Relaxed structures: Fm-3m CoSi2(111) on Pm-3m LaMg(110)

11 cells of CoSi2(111) on 6 of LaMg(110), with [2-31] along [1-12]; the film is strained by +2.9% and −3.5% in the plane and +0.7% along its normal. The learned potential PET-MAD placed the film on the substrate, for up to three pairs of terminations. DFT then relaxed up to 6 Å on each side of the interface, with the rest of the substrate held and the rest of the film rigid, and the same atoms of each slab alone.

The interface (44 Co, 30 La, 30 Mg and 88 Si atoms), relaxed in r2SCAN+rVV10:
192
Lattice="7.9269 5.6052 0 -7.9269 11.2103 0 0 0 38.4" pbc="T T F"
La -0.001 5.597 7.348
La 3.962 5.597 7.348
La -3.965 11.202 7.348
La -0.001 11.202 7.348
La 3.962 11.202 7.348
La -0.001 16.807 7.348
Mg 1.98 2.794 7.355
Mg -1.983 8.399 7.355
Mg 1.98 8.399 7.355
Mg 5.944 8.399 7.355
Mg -1.983 14.004 7.355
Mg 1.98 14.004 7.355
Mg -1.978 5.608 10.032
Mg 1.985 5.608 10.032
Mg 5.949 5.608 10.032
Mg -5.942 11.213 10.032
Mg -1.978 11.213 10.032
Mg 1.985 11.213 10.032
La -0.002 2.804 10.064
La 3.962 2.804 10.064
La -3.965 8.409 10.064
La -0.002 8.409 10.064
La 3.962 8.409 10.064
La -0.002 14.015 10.064
La 0 0 12.847
Mg -1.982 2.803 12.847
Mg 1.982 2.803 12.847
La -3.963 5.605 12.847
La 0 5.605 12.847
La 3.963 5.605 12.847
Mg -5.945 8.408 12.847
Mg -1.982 8.408 12.847
Mg 1.982 8.408 12.847
La -3.964 11.21 12.847
La 0 11.21 12.847
Mg -1.982 14.013 12.847
La -3.989 8.487 15.518
La 4.059 8.483 15.503
Mg -1.892 11.366 15.538
La 0.085 2.784 15.578
Mg 5.816 5.602 15.563
Mg -1.951 5.657 15.645
Mg 1.874 5.749 15.601
La -0.075 8.49 15.591
Mg 2.1 11.214 15.616
La 3.956 2.838 15.715
La -0.01 14.128 15.709
Mg -5.892 11.252 16.089
Mg 2.146 8.554 18.101
La -0.3 4.613 18.567
La 3.288 5.464 18.598
La 6.967 6.237 18.622
La -3.65 6.746 18.576
La -2.89 10.678 18.614
La 0.646 11.588 18.611
Mg 4.861 8.787 18.69
Mg 2.288 1.95 18.841
Mg -0.421 7.974 18.902
Mg -6.22 9.406 18.871
Mg -2.026 14.079 18.864
Si 0.276 2.439 20.631
Si -2.605 4.956 20.628
Si 1.017 6.104 20.598
Si -2.133 8.552 20.634
Si 1.625 9.503 20.59
Si 3.836 3.391 20.677
Si 4.659 6.996 20.654
Si -4.91 11.07 20.704
Si -1.314 12.07 20.689
Si 2.306 13.053 20.678
Si -0.445 15.54 20.728
Co -1.818 2.948 21.234
Co 1.741 4.003 21.199
Co 5.359 4.908 21.187
Co -1.172 6.565 21.182
Co -4.186 9.023 21.242
Co -0.522 9.988 21.219
Co 3.138 11.029 21.212
Co -6.982 11.584 21.237
Co 2.536 7.543 21.268
Co -3.417 12.588 21.288
Co 0.223 13.538 21.326
Si -0.38 4.528 22.032
Si -3.337 6.985 22.049
Si 2.405 1.936 22.088
Si 3.237 5.493 22.061
Si 6.778 6.505 22.065
Si 0.353 8.019 22.079
Si 3.981 9.062 22.08
Si -6.254 9.529 22.111
Si -2.65 10.537 22.076
Si 0.998 11.496 22.063
Si -1.898 14.094 22.109
Si 1.709 3.973 23.542
Si 5.32 4.949 23.546
Si -1.197 6.516 23.527
Si -0.508 10.032 23.544
Si 3.121 11.059 23.542
Si -1.869 2.941 23.562
Si 2.447 7.527 23.573
Si -4.116 9.025 23.564
Si -6.963 11.583 23.575
Si -3.385 12.595 23.594
Si 0.239 13.59 23.615
Co 2.43 1.925 24.343
Co -0.404 4.501 24.311
Co 3.205 5.489 24.325
Co 6.783 6.497 24.331
Co -3.325 6.998 24.318
Co 0.306 8.023 24.336
Co 3.936 9.057 24.339
Co -2.616 10.552 24.334
Co 0.997 11.546 24.33
Co -6.215 9.544 24.356
Co -1.882 14.118 24.353
Si 0.324 2.451 25.11
Si 3.936 3.45 25.118
Si -2.513 4.987 25.119
Si 1.097 6 25.123
Si 4.683 7.021 25.119
Si -1.822 8.527 25.117
Si 1.812 9.545 25.126
Si -4.728 11.089 25.124
Si -1.112 12.08 25.126
Si 2.484 13.105 25.115
Si -0.401 15.671 25.12
Si 2.485 1.904 26.634
Si -0.398 4.452 26.634
Si 3.205 5.471 26.634
Si 6.808 6.49 26.634
Si -3.28 7 26.634
Si 0.323 8.019 26.634
Si 3.926 9.038 26.634
Si -6.163 9.548 26.634
Si -2.56 10.567 26.634
Si 1.043 11.586 26.634
Si -1.839 14.134 26.634
Co 0.375 2.422 27.421
Co 3.979 3.441 27.421
Co -2.507 4.97 27.421
Co 1.096 5.989 27.421
Co 4.699 7.008 27.421
Co -1.786 8.537 27.421
Co 1.817 9.556 27.421
Co -4.669 11.084 27.421
Co -1.066 12.104 27.421
Co 2.537 13.123 27.421
Co -0.345 15.671 27.421
Si -1.741 2.939 28.213
Si 1.862 3.958 28.213
Si 5.465 4.978 28.213
Si -1.02 6.506 28.213
Si 2.583 7.525 28.213
Si -3.903 9.054 28.213
Si -0.3 10.073 28.213
Si 3.303 11.092 28.213
Si -6.785 11.602 28.213
Si -3.182 12.621 28.213
Si 0.421 13.64 28.213
Si 0.366 2.423 29.717
Si 3.969 3.442 29.717
Si -2.517 4.971 29.717
Si 1.086 5.99 29.717
Si 4.69 7.009 29.717
Si -1.796 8.538 29.717
Si 1.807 9.557 29.717
Si -4.678 11.086 29.717
Si -1.075 12.105 29.717
Si 2.528 13.124 29.717
Si -0.355 15.672 29.717
Co -1.761 2.938 30.511
Co 1.842 3.957 30.511
Co 5.445 4.976 30.511
Co -1.041 6.505 30.511
Co 2.562 7.524 30.511
Co -3.923 9.053 30.511
Co -0.32 10.072 30.511
Co 3.283 11.091 30.511
Co -6.806 11.601 30.511
Co -3.203 12.62 30.511
Co 0.401 13.639 30.511
Si 2.601 1.926 31.142
Si -0.281 4.474 31.142
Si 3.322 5.493 31.142
Si 6.925 6.512 31.142
Si -3.164 7.022 31.142
Si 0.44 8.041 31.142
Si 4.043 9.06 31.142
Si -6.046 9.569 31.142
Si -2.443 10.589 31.142
Si 1.16 11.608 31.142
Si -1.722 14.155 31.142

The strained slab of Fm-3m CoSi2(111) alone (44 Co and 88 Si atoms), relaxed in r2SCAN+rVV10:
132
Lattice="7.9269 5.6052 0 -7.9269 11.2103 0 0 0 24" pbc="T T F"
Si 0.191 2.427 6.707
Si 3.795 3.446 6.707
Si -2.691 4.974 6.707
Si 0.912 5.993 6.707
Si 4.515 7.013 6.707
Si -1.97 8.541 6.707
Si 1.633 9.56 6.707
Si -4.853 11.089 6.707
Si -1.25 12.108 6.707
Si 2.353 13.127 6.706
Si -0.529 15.675 6.707
Co -1.928 2.942 7.385
Co 1.675 3.961 7.385
Co 5.278 4.981 7.385
Co -1.207 6.509 7.385
Co 2.396 7.528 7.385
Co -4.09 9.057 7.385
Co -0.487 10.076 7.385
Co 3.116 11.095 7.385
Co -6.972 11.605 7.385
Co -3.369 12.624 7.385
Co 0.234 13.643 7.385
Si 2.439 1.927 8.165
Si -0.443 4.475 8.165
Si 3.16 5.494 8.165
Si 6.763 6.513 8.165
Si -3.326 7.023 8.165
Si 0.277 8.042 8.165
Si 3.88 9.061 8.165
Si -6.208 9.57 8.165
Si -2.605 10.59 8.165
Si 0.998 11.609 8.165
Si -1.885 14.156 8.165
Si -1.928 2.939 9.669
Si 1.675 3.958 9.669
Si 5.278 4.977 9.669
Si -1.208 6.506 9.669
Si 2.395 7.525 9.669
Si -4.09 9.053 9.669
Si -0.487 10.072 9.669
Si 3.116 11.092 9.669
Si -6.973 11.601 9.669
Si -3.37 12.62 9.669
Si 0.234 13.639 9.669
Co 2.441 1.926 10.464
Co -0.441 4.474 10.464
Co 3.162 5.493 10.464
Co 6.765 6.512 10.464
Co -3.324 7.022 10.464
Co 0.279 8.041 10.464
Co 3.882 9.06 10.464
Co -6.206 9.569 10.464
Co -2.603 10.589 10.464
Co 1 11.608 10.464
Co -1.883 14.155 10.464
Si 0.329 2.446 11.23
Si 3.932 3.465 11.23
Si -2.553 4.994 11.23
Si 1.05 6.013 11.23
Si 4.653 7.032 11.23
Si -1.833 8.561 11.23
Si 1.77 9.58 11.23
Si -4.715 11.108 11.23
Si -1.112 12.127 11.23
Si 2.491 13.147 11.23
Si -0.391 15.694 11.23
Si 2.478 1.918 12.754
Si -0.405 4.466 12.754
Si 3.198 5.485 12.754
Si 6.801 6.504 12.754
Si -3.287 7.014 12.754
Si 0.316 8.033 12.754
Si 3.919 9.052 12.754
Si -6.17 9.562 12.754
Si -2.567 10.581 12.754
Si 1.036 11.6 12.754
Si -1.846 14.148 12.754
Co 0.368 2.436 13.541
Co 3.971 3.455 13.541
Co -2.514 4.984 13.541
Co 1.089 6.003 13.541
Co 4.692 7.022 13.541
Co -1.794 8.55 13.541
Co 1.809 9.57 13.541
Co -4.676 11.098 13.541
Co -1.073 12.117 13.541
Co 2.53 13.136 13.541
Co -0.352 15.684 13.541
Si -1.748 2.953 14.333
Si 1.855 3.972 14.333
Si 5.458 4.991 14.333
Si -1.028 6.52 14.333
Si 2.576 7.539 14.333
Si -3.91 9.068 14.333
Si -0.307 10.087 14.333
Si 3.296 11.106 14.333
Si -6.792 11.616 14.333
Si -3.189 12.635 14.333
Si 0.414 13.654 14.333
Si 0.359 2.437 15.837
Si 3.962 3.456 15.837
Si -2.524 4.985 15.837
Si 1.079 6.004 15.837
Si 4.682 7.023 15.837
Si -1.803 8.552 15.837
Si 1.8 9.571 15.837
Si -4.686 11.1 15.837
Si -1.083 12.119 15.837
Si 2.52 13.138 15.837
Si -0.362 15.685 15.837
Co -1.768 2.952 16.631
Co 1.835 3.971 16.631
Co 5.438 4.99 16.631
Co -1.048 6.519 16.631
Co 2.555 7.538 16.631
Co -3.93 9.066 16.631
Co -0.327 10.086 16.631
Co 3.276 11.105 16.631
Co -6.813 11.614 16.631
Co -3.21 12.633 16.631
Co 0.393 13.653 16.631
Si 2.594 1.94 17.262
Si -0.288 4.488 17.262
Si 3.315 5.507 17.262
Si 6.918 6.526 17.262
Si -3.171 7.035 17.262
Si 0.432 8.055 17.262
Si 4.035 9.074 17.262
Si -6.053 9.583 17.262
Si -2.45 10.602 17.262
Si 1.153 11.621 17.262
Si -1.73 14.169 17.262
